Relaxed surfaces of La2AlNO3 (I4mm)

Miller indices refer to the conventional cell with roughly a = 3.8 Å, c = 12.8 Å. A slab's termination, or an adsorbate's site, needn't be the most stable one. Unless it was free, the lattice is the bulk crystal's, which may come from another functional.

A (110) slab (4 Al, 8 La, 4 N and 12 O atoms), relaxed in r2SCAN:
28
Lattice="5.3379 0 0 -2.669 6.3709 0 0 0 26.3159" pbc="T T F"
O -1.032 6.292 8.124
La 2.66 1.815 9.137
La -0.031 4.447 9.135
Al 0.171 0.001 9.227
N -0.098 1.993 9.212
O 2.568 4.371 9.157
O 1.221 6.261 10.315
O -1.423 6.234 10.679
N 2.65 2.069 11.748
Al 2.662 0.034 11.817
La -0.029 1.781 11.805
O 0.003 4.243 11.818
La 2.624 4.474 11.823
O 1.392 6.286 13.047
O -1.277 6.286 13.269
Al -0.007 0.034 14.499
La 2.64 1.781 14.51
O 2.671 4.243 14.498
La -0.045 4.474 14.493
N -0.019 2.069 14.568
O 1.246 6.234 15.637
O -1.448 6.261 16.001
Al 2.84 0.001 17.089
N 2.571 1.993 17.103
La -0.009 1.815 17.179
O -0.101 4.371 17.159
La 2.638 4.447 17.181
O 1.637 6.292 18.192

A (100) slab (6 Al, 12 La, 6 N and 18 O atoms), relaxed in r2SCAN:
42
Lattice="3.7745 0 0 0 12.7419 0 0 0 25.0762" pbc="T T F"
O 1.887 0.026 7.731
O 1.887 6.109 7.672
Al 0 0.408 7.909
La 0 4.472 7.892
La 0 8.09 7.981
N 0 2.258 8.096
O 0 10.291 8.128
N 1.887 8.306 9.542
La 1.887 10.877 9.474
La 1.887 1.858 9.742
O 1.887 4.305 9.717
O 0 6.214 9.699
Al 1.887 6.285 9.701
O 0 12.687 9.684
Al 0 0.002 11.568
O 1.887 6.269 11.596
La 0 8.143 11.622
O 0 10.628 11.607
O 1.887 12.652 11.568
N 0 2.093 11.7
La 0 4.491 11.703
N 1.887 8.464 13.376
La 1.887 10.862 13.373
La 1.887 1.772 13.454
O 1.887 4.257 13.469
O 0 6.281 13.508
Al 1.887 6.372 13.508
O 0 12.64 13.48
La 0 8.229 15.334
O 1.887 6.316 15.392
O 0 10.676 15.359
O 1.887 12.585 15.377
Al 0 12.656 15.375
N 0 1.935 15.534
La 0 4.506 15.602
O 1.887 3.921 16.949
N 1.887 8.629 16.98
La 1.887 1.719 17.095
Al 1.887 6.779 17.167
La 1.887 10.843 17.185
O 0 6.397 17.345
O 0 12.48 17.404

A (110) slab (6 Al, 12 La, 6 N and 18 O atoms), relaxed in r2SCAN with the first 16 atoms held:
42
Lattice="5.3379 0 0 -2.669 6.3709 0 0 0 31.6538" pbc="T T F"
O -1.334 6.265 13.158
O 1.334 6.265 13.158
Al 0 0.026 14.492
La 2.669 1.782 14.492
N 0 2.077 14.492
O 2.669 4.252 14.492
La 0 4.485 14.492
O -1.334 6.265 15.827
O 1.334 6.265 15.827
Al 2.669 0.026 17.161
La 0 1.782 17.161
N 2.669 2.077 17.161
O 0 4.252 17.161
La 2.669 4.485 17.161
O -1.334 6.265 18.496
O 1.334 6.265 18.496
O -0.981 6.289 8.101
La 2.696 1.807 9.13
La 0.004 4.446 9.13
O 2.578 4.386 9.132
Al 0.207 0 9.201
N -0.09 1.982 9.177
O 1.272 6.262 10.369
O -1.372 6.235 10.627
Al 2.671 0.024 11.814
La -0.009 1.772 11.808
N 2.68 2.073 11.766
O 0.032 4.234 11.804
La 2.646 4.486 11.817
Al 0.002 0.024 19.84
La 2.66 1.772 19.846
O 2.701 4.234 19.849
La -0.023 4.486 19.837
N 0.011 2.073 19.888
O 1.297 6.235 21.026
O -1.397 6.262 21.285
Al 2.876 0 22.453
La 0.027 1.807 22.524
N 2.579 1.982 22.476
O -0.091 4.386 22.521
La 2.673 4.446 22.524
O 1.688 6.289 23.552
